Relaxed structures: Fm-3m Cu(110) on P21/c SrBiO3(10-1)

6 cells of Cu(110) on 1 of SrBiO3(10-1), with [1-1-1] along [010]; the film is strained by −1.0% and −3.0% in the plane and +2.2% along its normal. The learned potential PET-MAD placed the film on the substrate, for up to three pairs of terminations. DFT then relaxed up to 6 Å on each side of the interface, with the rest of the substrate held and the rest of the film rigid, and the same atoms of each slab alone.

The interface (Bi16Cu60O48Sr16), relaxed in r2SCAN+rVV10:
140
Lattice="6.1206 0 0 0 8.4787 0 0 0 50.4" pbc="T T F"
O 0.703 8.381 7.462
O 0.891 4.292 7.625
O 3.132 2.191 7.795
Sr 5.752 2.084 8.015
Bi 2.608 0.007 8.178
Sr 5.74 6.345 8.317
Bi 2.75 4.156 8.456
O 3.154 6.234 8.534
O 4.709 3.959 9.389
O 4.912 0.44 9.669
O 1.909 0.308 10.196
O 2.045 3.902 10.361
O 0.263 6.437 10.673
Sr 3.413 2.017 11.221
Bi 6.114 4.207 11.277
Sr 2.778 6.349 11.307
Bi 0.009 8.467 11.256
O 5.944 2.007 11.892
O 4.365 7.989 12.378
O 4.231 4.676 12.521
O 1.17 8.041 12.99
O 1.305 4.729 13.133
O 2.805 2.22 13.623
Bi 3.06 0 14.24
Bi 3.06 4.239 14.24
Sr 5.811 6.366 14.162
Sr 0.31 2.113 14.317
O 3.316 6.259 14.856
O 4.816 3.75 15.346
O 4.95 0.437 15.49
O 1.89 3.802 15.958
O 1.756 0.489 16.101
O 0.255 6.46 16.591
Sr 3.37 2.127 17.13
Bi 0 0 17.208
Bi 0 4.239 17.208
Sr 2.75 6.352 17.286
O 5.865 2.019 17.825
O 4.365 7.989 18.315
O 4.231 4.677 18.458
O 1.17 8.042 18.926
O 1.305 4.729 19.07
O 2.805 2.22 19.56
Sr 5.811 6.366 20.099
Bi 3.06 0 20.176
Bi 3.06 4.239 20.176
Sr 0.31 2.113 20.254
O 3.316 6.259 20.793
O 4.816 3.75 21.283
O 4.95 0.437 21.426
O 1.89 3.802 21.895
O 1.756 0.489 22.038
O 0.255 6.46 22.528
Bi 0 0 23.145
Sr 3.37 2.127 23.067
Bi 0 4.239 23.145
Sr 2.75 6.352 23.222
O 5.865 2.019 23.761
O 4.365 7.989 24.251
O 4.231 4.677 24.395
O 1.17 8.042 24.863
O 1.297 4.748 24.961
O 2.821 2.216 25.507
Sr 5.778 6.363 25.939
Bi 3.028 0.04 26.097
Bi 3.01 4.255 26.106
Sr 0.267 2.092 26.218
O 3.32 6.275 26.67
O 4.804 3.741 27.336
O 4.864 0.506 27.485
O 1.717 3.766 27.765
O 1.665 0.522 27.905
O 0.226 6.355 28.3
Sr 3.304 2.16 28.913
Sr 2.765 6.511 28.987
Bi 6.023 4.34 29.056
Bi 6.072 8.435 29.142
O 5.701 2.092 30.004
O 3.807 4.597 30.091
O 3.726 8.466 30.192
Cu 2.615 4.049 31.546
Cu 4.627 1.188 31.577
Cu 0.599 2.548 31.579
Cu 4.666 5.43 31.618
Cu 2.547 8.293 31.641
Cu 0.562 6.84 31.688
Cu 0.589 4.698 32.814
Cu 0.557 0.48 32.902
Cu 2.591 1.942 32.861
Cu 4.652 3.288 32.889
Cu 2.598 6.152 32.872
Cu 4.635 7.545 32.887
Cu 4.63 1.192 34.134
Cu 0.563 2.612 34.138
Cu 2.603 4.033 34.131
Cu 4.658 5.427 34.127
Cu 0.561 6.837 34.171
Cu 2.586 8.275 34.158
Cu 0.55 0.495 35.448
Cu 2.595 1.911 35.442
Cu 4.64 3.322 35.428
Cu 0.566 4.724 35.432
Cu 2.603 6.141 35.429
Cu 4.636 7.556 35.434
Cu 4.635 1.203 36.698
Cu 0.555 2.613 36.698
Cu 2.602 4.025 36.7
Cu 4.64 5.439 36.701
Cu 0.559 6.848 36.704
Cu 2.598 8.262 36.701
Cu 0.558 0.493 37.983
Cu 2.598 1.906 37.983
Cu 4.638 3.319 37.983
Cu 0.558 4.732 37.983
Cu 2.598 6.145 37.983
Cu 4.638 7.558 37.983
Cu 4.638 1.2 39.245
Cu 0.557 2.613 39.245
Cu 2.598 4.026 39.245
Cu 4.638 5.439 39.245
Cu 0.557 6.852 39.245
Cu 2.598 8.265 39.245
Cu 0.561 0.495 40.509
Cu 2.601 1.908 40.509
Cu 4.641 3.321 40.509
Cu 0.561 4.734 40.509
Cu 2.601 6.148 40.509
Cu 4.641 7.561 40.509
Cu 4.639 1.201 41.816
Cu 0.559 2.614 41.816
Cu 2.599 4.027 41.816
Cu 4.639 5.44 41.816
Cu 0.559 6.853 41.816
Cu 2.599 8.266 41.816
Cu 0.558 0.494 42.997
Cu 2.598 1.907 42.997
Cu 4.638 3.32 42.997
Cu 0.558 4.733 42.997
Cu 2.598 6.146 42.997
Cu 4.638 7.559 42.997

The strained slab of Fm-3m Cu(110) alone (Cu60), relaxed in r2SCAN+rVV10:
60
Lattice="6.1206 0 0 0 8.4787 0 0 0 25.6" pbc="T T F"
Cu 4.631 1.203 7.099
Cu 0.551 2.616 7.099
Cu 2.591 4.029 7.099
Cu 4.631 5.442 7.099
Cu 0.551 6.856 7.099
Cu 2.591 8.269 7.099
Cu 0.551 0.496 8.28
Cu 2.591 1.91 8.28
Cu 4.631 3.323 8.28
Cu 0.551 4.736 8.28
Cu 2.591 6.149 8.28
Cu 4.631 7.562 8.28
Cu 4.631 1.203 9.612
Cu 0.551 2.616 9.612
Cu 2.591 4.029 9.612
Cu 4.631 5.442 9.612
Cu 0.551 6.855 9.612
Cu 2.591 8.268 9.612
Cu 0.551 0.496 10.88
Cu 2.591 1.909 10.88
Cu 4.631 3.322 10.88
Cu 0.551 4.735 10.88
Cu 2.591 6.149 10.88
Cu 4.631 7.562 10.88
Cu 4.631 1.202 12.163
Cu 0.551 2.616 12.163
Cu 2.591 4.029 12.163
Cu 4.631 5.442 12.163
Cu 0.551 6.855 12.163
Cu 2.591 8.268 12.163
Cu 0.55 0.496 13.436
Cu 2.591 1.909 13.436
Cu 4.631 3.322 13.436
Cu 0.55 4.735 13.436
Cu 2.591 6.148 13.436
Cu 4.631 7.561 13.436
Cu 4.631 1.203 14.698
Cu 0.55 2.616 14.698
Cu 2.59 4.029 14.698
Cu 4.631 5.442 14.698
Cu 0.55 6.855 14.698
Cu 2.59 8.268 14.698
Cu 0.554 0.498 15.963
Cu 2.594 1.911 15.963
Cu 4.634 3.324 15.963
Cu 0.554 4.737 15.963
Cu 2.594 6.151 15.963
Cu 4.634 7.564 15.963
Cu 4.632 1.203 17.269
Cu 0.552 2.617 17.269
Cu 2.592 4.03 17.269
Cu 4.632 5.443 17.269
Cu 0.552 6.856 17.269
Cu 2.592 8.269 17.269
Cu 0.55 0.497 18.45
Cu 2.591 1.91 18.45
Cu 4.631 3.323 18.45
Cu 0.55 4.736 18.45
Cu 2.591 6.149 18.45
Cu 4.631 7.562 18.45

The interface (Bi16Cu60O48Sr16), relaxed in r2SCAN+rVV10:
140
Lattice="6.1206 0 0 0 8.4787 0 0 0 50.4" pbc="T T F"
O 4.237 8.45 7.231
O 0.944 8.107 7.574
Sr 5.795 1.707 7.944
O 2.297 2.08 8.369
Bi 2.766 4.231 8.465
Sr 5.494 6.578 8.455
Bi 2.673 8.473 8.492
O 4.806 3.989 8.767
O 3.13 6.495 9.098
O 4.906 0.515 9.857
O 1.927 0.254 10.516
O 2.175 4.09 10.485
O 0.154 6.453 10.854
Sr 3.383 2.09 11.362
Bi 0.111 4.245 11.434
Bi 6.116 0.008 11.454
Sr 2.767 6.399 11.516
O 5.951 2.029 12.072
O 4.365 7.989 12.55
O 4.231 4.676 12.694
O 1.17 8.041 13.162
O 1.305 4.729 13.305
O 2.805 2.22 13.795
Sr 5.811 6.366 14.334
Bi 3.06 0 14.412
Bi 3.06 4.239 14.412
Sr 0.31 2.113 14.489
O 3.316 6.259 15.028
O 4.816 3.75 15.518
O 4.95 0.437 15.662
O 1.89 3.802 16.13
O 1.756 0.489 16.273
O 0.255 6.46 16.764
Sr 3.37 2.127 17.302
Bi 0 0 17.38
Bi 0 4.239 17.38
Sr 2.75 6.352 17.458
O 5.865 2.019 17.997
O 4.365 7.989 18.487
O 4.231 4.677 18.63
O 1.17 8.042 19.098
O 1.305 4.729 19.242
O 2.805 2.22 19.732
Bi 3.06 0 20.349
Bi 3.06 4.239 20.349
Sr 5.811 6.366 20.271
Sr 0.31 2.113 20.426
O 3.316 6.259 20.965
O 4.816 3.75 21.455
O 4.95 0.437 21.598
O 1.89 3.802 22.067
O 1.756 0.489 22.21
O 0.255 6.46 22.7
Sr 3.37 2.127 23.239
Bi 0 0 23.317
Bi 0 4.239 23.317
Sr 2.75 6.352 23.394
O 5.865 2.019 23.933
O 4.365 7.989 24.424
O 4.231 4.677 24.567
O 1.17 8.042 25.035
O 1.311 4.713 25.132
O 2.785 2.207 25.658
Sr 5.792 6.317 26.098
Bi 3.07 0.019 26.277
Bi 3.053 4.236 26.254
Sr 0.289 2.123 26.375
O 3.321 6.279 26.8
O 4.801 3.744 27.386
O 4.885 0.55 27.713
O 1.871 3.848 27.95
O 1.804 0.449 28.32
O 0.195 6.354 28.436
Sr 3.391 2.265 29.096
Sr 2.708 6.346 29.142
Bi 6.068 4.374 29.27
Bi 0.016 8.411 29.351
O 5.635 2.037 30.291
O 4.079 4.711 30.259
O 1.229 5.357 30.947
Cu 0.724 2.578 31.748
Cu 2.719 4.158 31.746
Cu 0.72 7.007 31.848
Cu 4.717 1.34 31.872
Cu 4.682 5.645 31.854
Cu 2.722 8.441 31.917
Cu 0.69 4.809 33.018
Cu 0.677 0.587 33.126
Cu 2.701 2.083 33.073
Cu 4.739 3.466 33.102
Cu 4.769 7.709 33.083
Cu 2.735 6.323 33.156
Cu 0.665 2.748 34.335
Cu 4.744 1.347 34.386
Cu 2.717 4.184 34.362
Cu 4.786 5.579 34.355
Cu 0.689 6.97 34.386
Cu 2.719 8.429 34.425
Cu 0.686 4.863 35.636
Cu 0.674 0.642 35.667
Cu 2.705 2.064 35.667
Cu 4.753 3.47 35.665
Cu 2.735 6.287 35.673
Cu 4.766 7.702 35.672
Cu 4.757 1.35 36.936
Cu 0.675 2.762 36.932
Cu 2.72 4.171 36.936
Cu 4.77 5.583 36.936
Cu 0.686 6.994 36.932
Cu 2.721 8.414 36.948
Cu 0.681 0.64 38.217
Cu 2.722 2.053 38.217
Cu 4.762 3.466 38.217
Cu 0.681 4.879 38.217
Cu 2.722 6.292 38.217
Cu 4.762 7.705 38.217
Cu 4.762 1.347 39.48
Cu 0.681 2.76 39.48
Cu 2.721 4.173 39.48
Cu 4.762 5.586 39.48
Cu 0.681 6.999 39.48
Cu 2.721 8.412 39.48
Cu 0.685 0.642 40.744
Cu 2.725 2.055 40.744
Cu 4.765 3.468 40.744
Cu 0.685 4.881 40.744
Cu 2.725 6.295 40.744
Cu 4.765 7.708 40.744
Cu 4.763 1.347 42.05
Cu 0.683 2.761 42.05
Cu 2.723 4.174 42.05
Cu 4.763 5.587 42.05
Cu 0.683 7 42.05
Cu 2.723 8.413 42.05
Cu 0.681 0.641 43.231
Cu 2.722 2.054 43.231
Cu 4.762 3.467 43.231
Cu 0.681 4.88 43.231
Cu 2.722 6.293 43.231
Cu 4.762 7.706 43.231
